Relaxed structures from a DFT study of these cases:
- an O vacancy with added N near the interface of amorphous HfO2 on amorphous InGa3Zn2O8
- an O vacancy near the interface of amorphous HfO2 on amorphous InGa3Zn2O8

They can include metastable forms and reference structures, such as a clean host or a free molecule. Learned potentials proposed many of the starting structures, and made any amorphous part.

A periodic cell (Ga30Hf40In10NO159Zn20, charge +3, net moment 2 μB), relaxed in r2SCAN:
260
Lattice="11 0 0 0 11 0 0 0 25.96" pbc="T T T"
Ga 0.799 4.805 0.238
O 0.6 1.292 0.377
Ga 1.803 9.296 0.549
O 4.404 5.793 0.577
O 4.281 10.99 0.649
O 0.639 7.88 0.693
O 10.209 5.774 0.936
O 3.486 8.463 0.851
Zn 4.786 1.888 1.075
In 9.71 2.4 1.121
O 7.633 9.935 1.328
O 1.809 5.445 1.691
Zn 7.256 0.802 1.782
O 7.116 5.774 1.755
Zn 7.044 7.911 1.83
In 9.732 9.817 1.861
O 0.974 10.291 1.904
Ga 1.384 1.245 2.138
Ga 4.485 9.74 2.087
O 3.135 1.991 2.176
O 6.295 2.486 2.201
O 9.04 7.76 2.242
Ga 0.52 6.742 2.267
O 0.564 2.996 2.367
In 3.486 6.71 2.407
O 9.298 0.842 2.515
Ga 8.886 5.572 2.515
O 8.892 3.692 2.567
Zn 2.621 3.792 2.722
Zn 5.974 4.372 2.684
O 5.212 8.03 2.84
O 5.729 10.976 3.018
O 1.734 7.834 3.094
O 4.22 4.878 3.362
O 3.297 10.138 3.433
O 10.58 5.78 3.543
Zn 4.042 0.955 3.707
Ga 1.488 9.613 3.723
Zn 7.795 2.66 3.773
Ga 0.144 4.039 3.879
O 1.169 0.714 4.043
O 10.302 9.594 3.98
O 8.162 6.053 4.247
In 9.071 7.915 4.481
Ga 6.729 10.601 4.495
In 10.107 0.73 4.555
O 1.877 4.232 4.566
O 7.103 8.835 4.65
Ga 5.428 7.845 4.707
O 6.507 3.668 4.816
O 3.459 6.875 4.871
O 8.016 0.955 4.957
O 10.177 2.946 5.017
O 3.712 1.945 5.248
Ga 3.437 5.031 5.176
Ga 7.219 5.189 5.522
O 1.617 9.286 5.585
O 5.893 6.415 5.724
O 5.905 0.177 6.03
In 1.941 1.196 6.007
Zn 5.106 2.897 6.102
Ga 2.766 8.005 6.132
O 4.583 8.656 6.355
O 9.735 7.875 6.455
O 10.841 0.295 6.569
Zn 0.021 9.283 6.694
Ga 7.473 1.038 6.818
Ga 10.467 3.361 6.793
O 4.102 4.492 6.836
O 7.935 5.151 7.231
Ga 4.758 10.326 7.155
O 1.101 2.645 7.27
O 10.532 5.114 7.293
Zn 5.679 7.206 7.425
O 3.055 10.985 7.409
O 6.348 2.341 7.51
O 9.129 2.272 7.586
Ga 9.137 6.572 7.605
O 2.054 7.424 7.731
O 8.35 10.711 7.832
Ga 9.969 0.599 8.243
Zn 0.961 5.853 8.218
O 7.421 7.593 8.288
In 7.736 3.582 8.643
O 0.397 9.824 8.681
O 5.798 10.375 8.669
Ga 4.252 4.628 8.765
O 4.588 6.598 8.912
Ga 7.485 9.375 8.898
Ga 2.22 10.294 8.904
Zn 1.819 2.575 8.973
Zn 5.481 1.512 9.153
O 3.815 2.831 9.163
O 10.223 6.882 9.203
Ga 2.884 7.359 9.457
O 2.385 5.436 9.575
O 3.496 9.144 9.591
O 6.07 4.563 9.678
O 2 0.737 9.989
O 7.205 2.005 10.035
Ga 10.745 8.646 9.995
O 9.924 1.028 10.093
In 6.369 6.618 10.213
O 8.99 9.297 10.179
O 8.888 4.157 10.448
O 6.476 8.81 10.548
O 1.363 7.833 10.627
O 1.132 3.084 10.711
Ga 9.592 5.875 10.667
Ga 4.91 9.878 10.662
O 4.928 0.706 10.84
Ga 8.291 0.901 11.016
Zn 0.518 0.416 11.138
In 3.363 1.965 11.198
Ga 1.851 4.73 11.299
O 8.19 6.824 11.275
Zn 7.11 3.476 11.445
O 3.541 4.011 11.701
O 0.044 5.314 11.658
Ga 8.009 8.75 11.735
In 10.233 3.108 11.845
O 5.111 6.684 11.907
O 0.131 9.632 11.923
O 7.809 10.64 12.274
O 4.542 9.37 12.397
O 8.229 2.116 12.509
Ga 4.693 5.08 12.545
Ga 1.164 8.086 12.502
O 10.898 1.315 12.802
O 2.759 0.936 12.921
O 2.169 6.378 12.904
O 6.232 4.144 12.983
Zn 5.705 8.066 13.199
O 1.338 3.735 13.304
O 10.617 7.393 13.378
Zn 10.287 10.432 13.447
O 7.612 8.248 13.47
Zn 3.43 10.232 13.569
O 9.778 4.169 13.741
Hf 0.343 5.538 13.792
Hf 7.415 0.827 14.044
Hf 1.464 1.941 14.026
O 2.096 8.653 14.122
O 4.335 5.243 14.445
Zn 8.91 7.335 14.497
O 5.699 2.059 14.722
Hf 3.181 6.934 14.736
O 8.897 10.696 14.794
Hf 5.828 4.032 14.984
O 4.926 7.944 15.012
O 0.514 10.896 15.086
O 6.079 10.656 15.241
O 8.424 2.155 15.351
O 1.677 5.639 15.408
O 2.971 2.4 15.452
O 7.489 5.06 15.477
O 3.334 10.542 15.504
Hf 9.306 4.009 15.615
O 10.079 5.982 15.561
O 0.243 2.354 15.674
Hf 9.92 0.872 16.125
Hf 4.532 1.016 16.056
Hf 1.577 9.535 16.111
O 7.755 7.704 16.252
Hf 6.059 9.002 16.41
O 2.635 7.699 16.653
O 10.923 8.182 16.672
Hf 1.853 3.158 17.015
O 10.936 4.209 17.023
Hf 0.665 6.302 17.043
O 5.595 4.205 17.113
Hf 6.94 6.046 17.313
O 5.905 1.204 17.577
O 5.401 7.224 17.602
O 10.069 10.445 17.564
O 8.433 4.205 17.747
Hf 9.125 8.568 17.725
O 2.083 10.317 17.829
O 9.507 1.875 17.934
O 3.497 2.034 17.857
O 4.876 9.726 17.946
O 7.453 9.749 17.855
O 2.142 4.914 18.035
O 1.019 2.11 18.515
Hf 3.615 8.098 18.499
O 8.265 6.863 18.619
Hf 5.316 2.83 18.688
N 7.656 4.412 18.792
Hf 10.374 3.567 18.89
O 10.723 5.763 18.897
O 1.595 7.604 19.009
Hf 6.339 10.935 19.249
Hf 9.936 0.441 19.328
Hf 2.626 0.628 19.287
O 10.065 8.498 19.527
O 6.891 2.106 19.816
O 3.781 6.484 19.777
O 4.579 0.987 19.949
O 8.497 4.472 19.874
Hf 1.715 5.716 19.933
O 3.15 9.513 20.081
O 8.263 10.818 20.165
O 0.733 10.949 20.16
O 4.525 3.654 20.353
O 0.641 3.987 20.42
Hf 9.457 6.548 20.401
O 9.816 2.158 20.511
Hf 0.925 8.883 20.568
O 6.085 9.743 20.944
O 2.374 1.832 21.053
O 0.334 6.88 21.247
O 8.081 7.668 21.323
Hf 7.573 3.177 21.436
Hf 4.519 5.394 21.466
Hf 0.522 2.279 21.621
O 6.549 4.915 21.771
O 2.472 5.534 21.788
Hf 4.296 9.098 21.891
O 10.272 9.547 21.902
Hf 8.076 9.612 21.866
Hf 4.179 2.04 22.024
O 5.256 7.224 22.065
O 2.222 8.454 22.147
O 9.071 5.376 22.164
O 4.168 0.021 22.493
O 6.194 2.164 22.524
O 4.151 3.964 22.945
Hf 7.208 6.614 22.903
O 8.649 2.735 23.054
Hf 1.532 6.769 23.136
O 0.438 0.909 23.215
O 0.428 3.469 23.162
O 7.239 8.625 23.503
O 8.663 10.714 23.514
Hf 10.654 10.136 23.792
Hf 9.577 4.401 23.942
O 0.179 8.164 23.932
O 3.126 1.718 23.999
O 4.263 8.976 23.983
O 3.112 6.386 24.278
O 5.816 5.911 24.395
Hf 7.072 2.15 24.504
O 0.261 5.765 24.523
O 8.554 6.329 24.53
O 6.042 0.263 24.646
Hf 3.879 10.884 24.593
Hf 1.23 2.176 24.696
Hf 4.091 4.474 24.916
O 1.869 10.245 24.93
O 7.98 3.875 25.147
Hf 7.468 9.935 25.195
Hf 4.643 7.462 25.303
O 5.369 2.972 25.427
O 10.618 3.452 25.522
O 2.274 3.812 25.49
Hf 10.11 7.331 25.452
O 9.579 9.376 25.547
O 8.193 1.189 25.885
Zn 7.073 5.397 25.867
O 6.345 8.286 25.934

A periodic cell (Ga30Hf40In10NO159Zn20, charge +2, net moment 1 μB), relaxed in r2SCAN:
260
Lattice="11 0 0 0 11 0 0 0 25.96" pbc="T T T"
O 6.322 8.382 0.002
Ga 0.88 4.836 0.213
O 0.66 1.327 0.377
Ga 1.829 9.362 0.549
O 4.442 5.821 0.609
O 4.311 0.005 0.657
O 0.524 8.073 0.847
O 3.476 8.479 0.863
Zn 4.84 1.896 1.043
O 10.305 5.828 0.952
In 9.771 2.415 1.103
O 7.74 9.945 1.323
O 1.855 5.484 1.689
Zn 7.328 0.811 1.754
O 7.142 5.772 1.789
Zn 7.069 7.935 1.797
In 9.816 9.778 1.836
O 1.065 10.361 1.948
Ga 1.441 1.277 2.137
Ga 4.512 9.755 2.076
O 3.195 2.014 2.187
O 6.34 2.498 2.217
Ga 0.56 6.763 2.288
O 9.005 7.739 2.324
O 0.623 3.012 2.381
In 3.529 6.726 2.389
O 9.368 0.848 2.501
Ga 8.922 5.614 2.533
O 8.969 3.719 2.573
Zn 5.97 4.39 2.62
Zn 2.643 3.815 2.713
O 5.237 8.049 2.849
O 5.784 10.99 2.991
O 1.79 7.842 3.124
O 4.247 4.883 3.376
O 3.373 10.146 3.479
O 10.625 5.8 3.565
Zn 4.095 0.98 3.701
Zn 7.815 2.701 3.745
Ga 1.557 9.631 3.732
Ga 0.152 4.048 3.875
O 10.317 9.595 3.976
O 1.205 0.738 4.077
O 8.224 6.025 4.306
In 10.127 0.73 4.532
In 9.056 7.931 4.499
Ga 6.745 10.615 4.486
O 1.892 4.225 4.577
Ga 5.423 7.864 4.714
O 7.098 8.852 4.696
O 6.546 3.646 4.864
O 3.478 6.873 4.893
O 8.032 0.959 4.951
O 10.195 2.947 5.017
O 3.736 1.966 5.246
Ga 3.446 5.032 5.172
Ga 7.222 5.188 5.54
O 1.618 9.279 5.59
O 5.91 6.432 5.718
O 5.893 0.194 6.009
In 1.95 1.265 6.003
Zn 5.119 2.917 6.108
Ga 2.752 7.989 6.139
O 4.565 8.667 6.359
O 9.715 7.882 6.474
O 10.826 0.301 6.562
Zn 0.014 9.284 6.677
Ga 7.463 1.052 6.805
Ga 10.437 3.366 6.794
O 4.108 4.509 6.834
Ga 4.734 10.35 7.134
O 1.073 2.662 7.281
O 10.501 5.111 7.313
O 7.913 5.154 7.264
O 3.03 0.015 7.389
Zn 5.639 7.199 7.42
O 6.331 2.333 7.524
O 9.099 2.27 7.576
Ga 9.101 6.584 7.624
O 2.006 7.408 7.718
O 8.316 10.704 7.805
Ga 9.941 0.573 8.225
Zn 0.904 5.855 8.274
O 7.379 7.601 8.275
In 7.71 3.576 8.668
O 0.349 9.82 8.662
O 5.765 10.385 8.651
Ga 4.216 4.642 8.77
O 4.534 6.614 8.896
Ga 7.436 9.382 8.89
Ga 2.167 10.322 8.875
Zn 1.749 2.632 9.004
O 3.761 2.854 9.149
Zn 5.435 1.551 9.163
O 10.168 6.884 9.222
Ga 2.827 7.37 9.453
O 3.442 9.157 9.523
O 6.023 4.58 9.629
O 2.341 5.455 9.601
O 1.922 0.754 9.957
O 7.164 2.01 10.049
Ga 10.685 8.677 10.013
O 9.895 0.992 10.054
In 6.317 6.62 10.201
O 8.917 9.298 10.16
O 8.835 4.16 10.459
O 6.404 8.811 10.531
O 1.308 7.849 10.611
Ga 4.839 9.891 10.625
O 1.105 3.119 10.74
Ga 9.53 5.876 10.698
O 4.831 0.716 10.797
Ga 8.283 0.907 11.004
Zn 0.481 0.426 11.158
In 3.276 1.983 11.203
O 8.124 6.843 11.264
Ga 1.818 4.781 11.374
Zn 7.123 3.475 11.493
O 3.501 4.007 11.709
O 10.969 5.305 11.674
Ga 7.933 8.774 11.745
O 5.054 6.635 11.871
O 0.026 9.603 11.889
In 10.212 3.141 11.974
O 7.74 10.653 12.239
O 4.402 9.338 12.318
O 8.24 2.109 12.489
Ga 1.054 8.04 12.499
Ga 4.691 5.031 12.562
O 10.855 1.286 12.8
O 2.082 6.327 12.837
O 2.682 0.92 12.887
O 6.185 4.066 13.005
Zn 5.612 8.063 13.117
O 1.237 3.681 13.324
O 10.508 7.355 13.384
Zn 10.201 10.436 13.433
O 7.519 8.244 13.474
Zn 3.359 10.208 13.557
O 9.661 4.204 13.789
Hf 0.239 5.49 13.842
Hf 7.335 0.889 14.047
Hf 1.438 1.892 14.095
O 1.984 8.616 14.083
O 4.287 5.237 14.427
Zn 8.817 7.283 14.527
Hf 3.125 6.924 14.681
O 5.619 2.05 14.796
O 8.795 10.708 14.765
O 4.84 7.985 14.898
Hf 5.755 4.032 15.068
O 6.002 10.643 15.112
O 0.429 10.878 15.05
O 8.34 2.17 15.345
O 1.645 5.623 15.37
O 2.866 2.332 15.545
O 7.373 5.106 15.47
O 3.158 10.562 15.45
O 10.081 5.931 15.611
O 0.166 2.33 15.688
Hf 9.171 4.043 15.79
Hf 4.533 0.857 16.128
Hf 9.833 0.878 16.1
Hf 1.469 9.496 16.098
O 7.854 7.669 16.279
Hf 6.166 8.941 16.252
O 2.596 7.686 16.568
O 10.923 8.111 16.717
Hf 0.665 6.22 17.039
Hf 1.735 2.985 17.137
O 10.932 4.145 17.135
O 5.54 4.162 17.149
O 5.402 7.415 17.403
Hf 6.949 5.959 17.524
O 10.126 10.421 17.496
O 5.983 1.252 17.564
O 4.824 9.934 17.561
O 8.387 4.421 17.674
Hf 9.129 8.546 17.776
O 7.45 9.758 17.803
O 3.5 1.933 17.911
O 9.457 1.879 17.895
O 2.165 10.024 17.889
O 2.184 4.811 18.048
Hf 3.683 8.301 18.255
O 1.025 1.664 18.47
Hf 5.267 2.81 18.691
O 8.234 6.94 18.733
Hf 9.91 3.689 18.904
O 10.728 5.831 18.909
O 1.871 7.465 19.104
Hf 6.52 0.044 19.215
Hf 10.168 0.467 19.235
Hf 2.717 0.502 19.323
N 5.599 5.804 19.394
O 4.386 6.448 19.477
O 10.187 8.483 19.521
O 6.958 2.197 19.738
O 4.685 0.949 19.94
Hf 1.642 5.542 19.902
O 3.393 9.474 20.034
O 8.43 10.824 20.076
O 8.723 4.584 20.241
O 0.853 10.816 20.224
O 0.603 3.881 20.285
O 4.498 3.522 20.43
O 9.829 2.096 20.485
Hf 9.444 6.525 20.474
Hf 1.005 8.772 20.512
O 6.204 9.814 20.901
O 2.413 1.766 21.037
O 0.396 6.806 21.272
O 8.078 7.718 21.334
Hf 7.656 3.211 21.366
Hf 4.757 5.372 21.388
Hf 0.553 2.279 21.564
O 2.689 5.681 21.595
Hf 8.158 9.661 21.817
Hf 4.432 9.113 21.853
O 10.31 9.476 21.934
Hf 4.25 2.055 22.009
O 6.689 4.889 21.989
O 5.332 7.243 22.061
O 2.321 8.467 22.106
O 4.247 0.023 22.495
O 6.263 2.137 22.515
O 9.171 5.717 22.468
O 4.226 3.982 22.94
O 8.745 2.812 23.004
Hf 7.302 6.686 22.99
O 0.501 3.495 23.116
Hf 1.639 6.794 23.063
O 0.47 0.937 23.209
O 7.278 8.71 23.506
O 8.716 10.78 23.486
Hf 10.709 10.152 23.754
Hf 9.655 4.415 23.939
O 3.181 1.732 23.999
O 0.372 8.201 23.971
O 4.301 8.984 23.98
O 3.159 6.372 24.275
O 5.85 5.962 24.447
Hf 7.131 2.19 24.457
O 0.35 5.794 24.519
Hf 3.945 10.894 24.569
O 6.097 0.309 24.68
Hf 1.293 2.188 24.671
O 8.52 6.488 24.762
Hf 4.16 4.498 24.879
O 1.928 10.305 24.942
O 8.044 3.914 25.122
Hf 7.535 9.97 25.169
Hf 4.667 7.483 25.3
O 5.444 2.999 25.431
Hf 10.218 7.348 25.41
O 10.696 3.487 25.528
O 2.345 3.824 25.489
O 9.631 9.4 25.491
O 8.25 1.243 25.884
Zn 7.146 5.432 25.886

A periodic cell (Ga30Hf40In10NO159Zn20, charge +3), relaxed in r2SCAN:
260
Lattice="11 0 0 0 11 0 0 0 25.96" pbc="T T T"
Ga 0.828 4.843 0.234
O 0.622 1.315 0.346
Ga 1.798 9.367 0.546
O 4.334 0.01 0.634
O 4.366 5.826 0.632
O 0.637 7.955 0.753
O 3.454 8.51 0.9
Zn 4.802 1.92 1.05
O 10.25 5.815 0.951
In 9.697 2.421 1.109
O 7.644 9.942 1.36
O 1.812 5.464 1.715
Zn 7.255 0.82 1.796
O 7.106 5.795 1.814
Zn 7.042 7.933 1.8
In 9.739 9.83 1.862
O 0.974 10.338 1.922
Ga 1.385 1.272 2.115
Ga 4.491 9.772 2.088
O 3.144 2.007 2.164
O 6.301 2.503 2.222
Ga 0.521 6.76 2.286
O 9.03 7.767 2.279
O 0.564 2.998 2.372
O 9.299 0.869 2.517
Ga 8.892 5.605 2.536
In 3.477 6.724 2.457
O 8.925 3.719 2.593
Zn 2.609 3.803 2.719
Zn 5.965 4.382 2.712
O 5.205 8.054 2.857
O 5.734 10.998 3.027
O 1.723 7.849 3.139
O 4.21 4.866 3.389
O 3.303 10.171 3.436
O 10.586 5.795 3.564
Zn 4.044 0.99 3.698
Ga 1.498 9.643 3.728
Zn 7.815 2.685 3.783
Ga 0.12 4.042 3.873
O 10.288 9.617 3.985
O 1.171 0.734 4.058
O 8.183 6.058 4.289
In 9.068 7.932 4.492
Ga 6.727 10.616 4.5
In 10.108 0.742 4.556
O 1.856 4.218 4.573
Ga 5.442 7.862 4.712
O 7.106 8.855 4.674
O 6.518 3.671 4.836
O 3.446 6.859 4.878
O 8.017 0.959 4.965
O 10.161 2.947 5.022
Ga 3.411 5.016 5.183
O 3.71 1.962 5.253
Ga 7.218 5.196 5.542
O 1.617 9.3 5.588
O 5.891 6.425 5.72
O 5.89 0.19 6.025
In 1.94 1.212 6.01
Zn 5.106 2.903 6.113
Ga 2.75 7.998 6.122
O 4.569 8.662 6.338
O 9.736 7.872 6.46
O 10.833 0.292 6.569
Zn 0.025 9.275 6.699
Ga 7.464 1.033 6.826
Ga 10.45 3.358 6.798
O 4.096 4.496 6.83
Ga 4.744 10.329 7.148
O 7.938 5.139 7.245
O 1.081 2.638 7.273
O 10.526 5.107 7.296
Zn 5.651 7.204 7.421
O 3.042 10.988 7.4
O 6.342 2.334 7.516
O 9.114 2.261 7.584
Ga 9.126 6.572 7.61
O 2.03 7.415 7.712
O 8.341 10.692 7.809
Ga 9.956 0.577 8.236
Zn 0.932 5.852 8.253
O 7.407 7.589 8.256
O 5.795 10.368 8.646
In 7.724 3.567 8.664
O 0.381 9.808 8.67
Ga 4.225 4.627 8.764
O 4.558 6.606 8.892
Ga 7.467 9.363 8.886
Ga 2.2 10.297 8.896
Zn 1.783 2.604 8.988
O 3.785 2.83 9.135
Zn 5.458 1.537 9.161
O 10.199 6.872 9.206
Ga 2.859 7.357 9.444
O 6.038 4.568 9.604
O 2.37 5.433 9.574
O 3.479 9.142 9.553
O 1.959 0.739 9.966
O 7.197 1.981 10.044
Ga 10.725 8.652 10.01
O 9.915 0.977 10.067
In 6.347 6.6 10.188
O 8.961 9.285 10.165
O 8.871 4.131 10.446
O 6.447 8.792 10.516
O 1.345 7.826 10.6
Ga 4.888 9.871 10.644
O 1.116 3.095 10.719
Ga 9.564 5.85 10.673
O 4.864 0.696 10.793
Ga 8.302 0.874 11.021
Zn 0.507 0.415 11.148
In 3.313 1.96 11.199
O 8.158 6.814 11.238
Ga 1.84 4.749 11.341
Zn 7.179 3.42 11.487
O 3.531 3.994 11.665
O 0.009 5.303 11.651
Ga 7.975 8.743 11.729
O 5.084 6.645 11.86
O 0.108 9.597 11.896
In 10.243 3.108 11.956
O 7.743 10.62 12.252
O 4.515 9.353 12.366
O 8.29 2.064 12.507
Ga 4.716 5.027 12.51
Ga 1.137 8.039 12.492
O 10.923 1.268 12.811
O 2.139 6.329 12.827
O 2.75 0.921 12.917
O 6.218 4.063 12.942
Zn 5.676 8.029 13.144
O 1.296 3.692 13.285
O 10.582 7.369 13.375
O 7.579 8.21 13.447
Zn 10.351 10.406 13.474
Zn 3.442 10.223 13.576
O 9.71 4.194 13.761
Hf 0.283 5.494 13.803
Hf 7.416 0.767 14.08
Hf 1.487 1.917 14.082
O 2.095 8.617 14.083
O 4.332 5.198 14.38
Zn 8.879 7.273 14.497
O 5.687 1.976 14.732
Hf 3.172 6.869 14.674
O 8.934 10.648 14.779
O 4.916 7.891 14.945
Hf 5.81 3.976 14.981
O 0.566 10.911 15.113
O 1.691 5.599 15.334
O 6.128 10.583 15.302
O 8.406 2.106 15.352
O 2.925 2.324 15.53
O 7.429 5.002 15.492
O 3.364 10.516 15.505
O 0.171 2.384 15.646
O 10.133 5.917 15.581
Hf 9.306 3.977 15.763
Hf 4.621 0.927 16.13
Hf 9.915 0.869 16.121
Hf 1.615 9.489 16.101
O 7.854 7.612 16.221
Hf 6.136 8.779 16.348
O 2.661 7.628 16.604
O 10.985 8.158 16.632
O 5.491 4.046 17.019
Hf 0.727 6.249 16.996
Hf 1.797 3.021 17.129
O 0.018 4.149 17.128
Hf 7.001 5.739 17.485
O 10.073 10.437 17.543
O 8.578 4.457 17.647
O 5.438 7.167 17.578
Hf 9.165 8.537 17.64
O 6 1.202 17.701
O 7.489 9.671 17.777
O 3.501 1.888 17.898
O 9.478 1.893 17.928
O 4.924 9.682 17.88
O 2.205 10.085 17.876
O 2.229 4.871 17.998
O 1.037 1.718 18.449
Hf 3.634 8.073 18.436
Hf 5.192 2.864 18.73
O 8.207 6.964 18.671
O 10.782 5.873 18.833
Hf 10.02 3.712 18.912
O 1.643 7.598 19.025
Hf 6.283 10.693 19.123
Hf 2.642 0.526 19.302
Hf 9.991 0.46 19.288
N 6.518 4.501 19.388
O 7.128 3.162 19.504
O 10.081 8.591 19.488
O 3.782 6.468 19.752
Hf 1.695 5.647 19.864
O 4.811 1.043 20.017
O 3.272 9.506 20.101
O 8.2 10.92 20.113
O 0.747 3.866 20.188
Hf 9.442 6.681 20.249
O 0.764 10.861 20.154
O 4.221 3.552 20.402
O 9.124 4.702 20.455
Hf 0.955 8.844 20.541
O 9.778 2.155 20.553
O 6.461 4.956 20.73
O 6.129 9.574 20.892
O 2.41 1.685 21.086
O 0.291 6.867 21.268
Hf 4.449 5.386 21.365
Hf 0.571 2.351 21.547
Hf 7.886 3.409 21.523
O 8.273 7.629 21.592
O 2.428 5.499 21.758
Hf 8.146 9.66 21.834
Hf 4.345 9.09 21.895
O 10.284 9.589 21.895
Hf 4.265 2.063 21.965
O 5.279 7.122 22.142
O 2.267 8.423 22.125
O 6.331 2.331 22.433
O 4.267 0.013 22.482
O 8.039 5.037 22.73
O 4.303 4.037 22.943
O 0.425 3.522 23.115
Hf 1.529 6.771 23.096
Hf 7.103 6.834 23.127
O 0.472 0.949 23.188
O 8.793 2.689 23.214
O 7.17 8.813 23.514
O 8.696 10.755 23.498
Hf 10.681 10.196 23.764
O 0.234 8.218 23.938
O 3.162 1.758 23.979
O 4.255 8.984 24.001
Hf 9.507 4.414 24.106
O 3.101 6.407 24.29
Hf 7.096 2.184 24.478
O 0.22 5.794 24.502
O 5.797 5.937 24.51
O 6.06 0.35 24.609
Hf 1.245 2.21 24.649
Hf 3.907 10.921 24.561
O 8.524 6.471 24.715
Hf 4.11 4.514 24.902
O 1.903 10.297 24.931
Hf 7.491 10.032 25.215
O 5.399 3.022 25.43
O 8.046 3.826 25.381
Hf 4.57 7.505 25.377
O 2.283 3.857 25.465
Hf 10.165 7.398 25.453
O 10.661 3.471 25.557
O 9.599 9.438 25.554
O 8.177 1.157 25.887
Zn 7.069 5.391 25.93
O 6.303 8.357 25.93
